Relaxed structures from a DFT study of a free-standing (101) film of 6 cation layers cut from rutile (P42/mnm) TiO2; 2×1 cell, with 1 × (O replaced by 2 F) on each face per 50 Å² cell

They can include metastable forms, forms that only their symmetry keeps from distorting, and reference structures, such as a clean host or a free molecule. Many lattices were held, and may come from another functional. Learned potentials proposed many of the starting structures, and made any amorphous part.

A film (4 F, 46 O and 24 Ti atoms), relaxed in r2SCAN+rVV10:
74
Lattice="9.1678 0 0 0 5.4515 0 0 0 29.7" pbc="T T F"
F 5.458 2.722 6.978
O 3.602 0.948 7.94
O 8.178 1.025 7.937
F 3.123 3.704 7.942
O 7.945 3.762 7.949
Ti 4.619 2.337 8.487
Ti 7.119 5.156 8.694
Ti 8.953 2.43 8.752
Ti 2.438 5.285 8.838
O 5.475 4.142 9.33
O 1.396 1.329 9.363
O 5.954 1.367 9.401
O 0.943 4.068 9.418
O 3.669 2.611 10.34
O 8.262 2.559 10.419
O 3.213 5.333 10.44
O 7.796 5.286 10.391
Ti 4.703 4.078 10.987
Ti 6.776 1.415 11.149
Ti 2.298 1.556 11.138
Ti 0.132 4.201 11.09
O 5.489 0.218 11.88
O 0.901 0.262 11.885
O 1.399 2.984 11.915
O 5.985 2.962 11.867
O 3.193 1.455 12.832
O 7.766 1.449 12.854
O 3.696 4.16 12.855
O 8.287 4.183 12.859
Ti 4.545 0.192 13.577
Ti 9.138 0.26 13.609
Ti 2.362 3.012 13.682
Ti 6.97 3.01 13.665
O 5.49 1.835 14.34
O 0.912 1.831 14.376
O 1.405 4.557 14.369
O 5.984 4.558 14.372
O 3.691 0.332 15.328
O 8.278 0.331 15.344
O 7.779 3.049 15.345
O 3.202 3.06 15.355
Ti 4.672 1.862 16.002
Ti 0.073 1.889 16.073
Ti 2.259 4.646 16.111
Ti 6.839 4.687 16.111
O 5.987 0.721 16.847
O 1.406 0.712 16.859
O 0.882 3.445 16.854
O 5.489 3.43 16.869
O 3.696 1.899 17.797
O 8.274 1.929 17.839
O 3.193 4.629 17.822
O 7.779 4.67 17.825
Ti 2.429 0.699 18.623
Ti 4.592 3.332 18.552
Ti 9.062 3.49 18.569
Ti 6.986 0.806 18.718
O 1.386 2.331 19.289
O 5.503 5.007 19.266
O 0.921 5.053 19.32
O 5.962 2.279 19.365
O 3.231 0.819 20.296
O 8.242 3.522 20.307
O 3.683 3.558 20.342
O 7.764 0.744 20.372
Ti 4.725 5.048 20.867
Ti 2.077 2.466 20.955
Ti 0.242 5.189 21.018
Ti 6.902 2.548 21.217
O 1.067 1.13 21.758
F 5.414 1.18 21.761
O 1.295 3.865 21.775
O 5.889 3.936 21.769
F 7.747 2.156 22.722

A film (4 F, 46 O and 24 Ti atoms), relaxed in r2SCAN+rVV10:
74
Lattice="9.1678 0 0 0 5.4515 0 0 0 29.7" pbc="T T F"
F 6.038 5.434 6.985
O 3.547 1.007 7.942
F 8.369 0.953 7.939
O 3.315 3.724 7.935
O 7.896 3.652 7.94
Ti 6.883 5.042 8.49
Ti 4.37 2.399 8.678
Ti 9.057 2.528 8.838
Ti 2.538 5.132 8.759
O 6.018 1.394 9.338
O 1.382 1.317 9.413
O 0.928 4.03 9.366
O 5.54 4.065 9.393
O 7.819 5.313 10.339
O 3.692 2.537 10.382
O 8.28 2.581 10.438
O 3.23 5.26 10.418
Ti 6.787 1.344 11.001
Ti 2.193 1.453 11.1
Ti 4.732 4.082 11.125
Ti 0.025 4.261 11.123
O 0.913 0.237 11.911
O 5.503 0.205 11.867
O 6.001 2.919 11.875
O 1.415 2.963 11.882
O 3.195 1.426 12.849
O 3.722 4.14 12.844
O 8.289 4.16 12.83
O 7.79 1.418 12.86
Ti 4.521 0.233 13.599
Ti 6.969 2.928 13.634
Ti 2.334 2.976 13.619
Ti 9.105 0.261 13.667
O 5.492 1.805 14.342
O 0.909 1.806 14.372
O 1.403 4.529 14.364
O 5.99 4.536 14.364
O 3.694 0.305 15.326
O 3.201 3.033 15.335
O 7.781 3.026 15.334
O 8.279 0.306 15.357
Ti 4.662 1.854 16.03
Ti 0.081 1.881 16.098
Ti 2.268 4.589 16.079
Ti 6.801 4.639 16.067
O 1.409 0.685 16.849
O 5.981 0.694 16.839
O 0.882 3.423 16.854
O 5.482 3.403 16.869
O 3.691 1.874 17.788
O 8.269 1.905 17.831
O 3.189 4.599 17.816
O 7.77 4.643 17.823
Ti 2.411 0.658 18.598
Ti 4.579 3.302 18.575
Ti 9.039 3.48 18.574
Ti 6.984 0.767 18.699
O 1.374 2.303 19.281
O 0.912 5.026 19.316
O 5.492 4.982 19.261
O 5.953 2.251 19.36
O 3.221 0.794 20.286
O 3.675 3.533 20.332
O 8.231 3.497 20.306
O 7.754 0.718 20.361
Ti 2.066 2.43 20.939
Ti 4.713 5.034 20.861
Ti 0.234 5.163 21.021
Ti 6.888 2.521 21.209
O 1.056 1.105 21.757
F 5.402 1.158 21.759
O 1.289 3.838 21.764
O 5.875 3.911 21.758
F 7.732 2.13 22.715

A film (4 F, 46 O and 24 Ti atoms), relaxed in r2SCAN+rVV10:
74
Lattice="9.1678 0 0 0 5.4515 0 0 0 29.7" pbc="T T F"
F 5.95 5.363 6.979
F 3.61 1.043 7.932
O 8.351 0.964 7.946
O 7.932 3.687 7.93
O 3.278 3.772 7.946
Ti 7.036 5.198 8.372
Ti 8.998 2.438 8.737
Ti 4.438 2.61 8.782
Ti 2.414 5.109 8.847
O 1.47 1.377 9.363
O 5.968 1.387 9.353
O 5.512 4.042 9.4
O 0.944 4.092 9.405
O 8.284 2.547 10.414
O 3.691 2.604 10.406
O 3.236 5.309 10.413
O 7.763 5.279 10.375
Ti 6.794 1.363 10.986
Ti 2.164 1.478 11.121
Ti 9.133 4.229 11.106
Ti 4.779 4.145 11.158
O 0.888 0.251 11.873
O 5.497 0.252 11.899
O 6.013 2.949 11.883
O 1.399 2.98 11.894
O 3.182 1.446 12.844
O 3.719 4.163 12.848
O 7.788 1.436 12.869
O 8.289 4.172 12.853
Ti 4.503 0.26 13.63
Ti 9.115 0.279 13.646
Ti 6.966 2.937 13.643
Ti 2.338 3.009 13.627
O 5.482 1.827 14.349
O 0.907 1.828 14.378
O 1.407 4.557 14.361
O 5.981 4.556 14.375
O 3.684 0.334 15.34
O 7.771 3.043 15.348
O 3.197 3.058 15.34
O 8.28 0.322 15.352
Ti 4.664 1.88 16.049
Ti 0.074 1.888 16.092
Ti 2.253 4.601 16.097
Ti 6.806 4.663 16.063
O 5.979 0.717 16.844
O 1.401 0.705 16.857
O 0.876 3.443 16.855
O 5.477 3.428 16.879
O 3.685 1.898 17.795
O 8.265 1.926 17.838
O 3.182 4.622 17.822
O 7.767 4.666 17.829
Ti 2.405 0.682 18.607
Ti 4.577 3.326 18.585
Ti 9.032 3.498 18.577
Ti 6.981 0.787 18.703
O 1.37 2.326 19.286
O 0.908 5.047 19.322
O 5.486 5.004 19.267
O 5.947 2.272 19.368
O 3.217 0.818 20.292
O 8.227 3.517 20.31
O 3.67 3.557 20.342
O 7.748 0.738 20.368
Ti 2.06 2.454 20.947
Ti 4.71 5.057 20.869
Ti 0.228 5.185 21.024
Ti 6.885 2.542 21.215
O 1.051 1.126 21.762
F 5.396 1.181 21.77
O 1.282 3.86 21.771
O 5.873 3.933 21.764
F 7.729 2.15 22.721
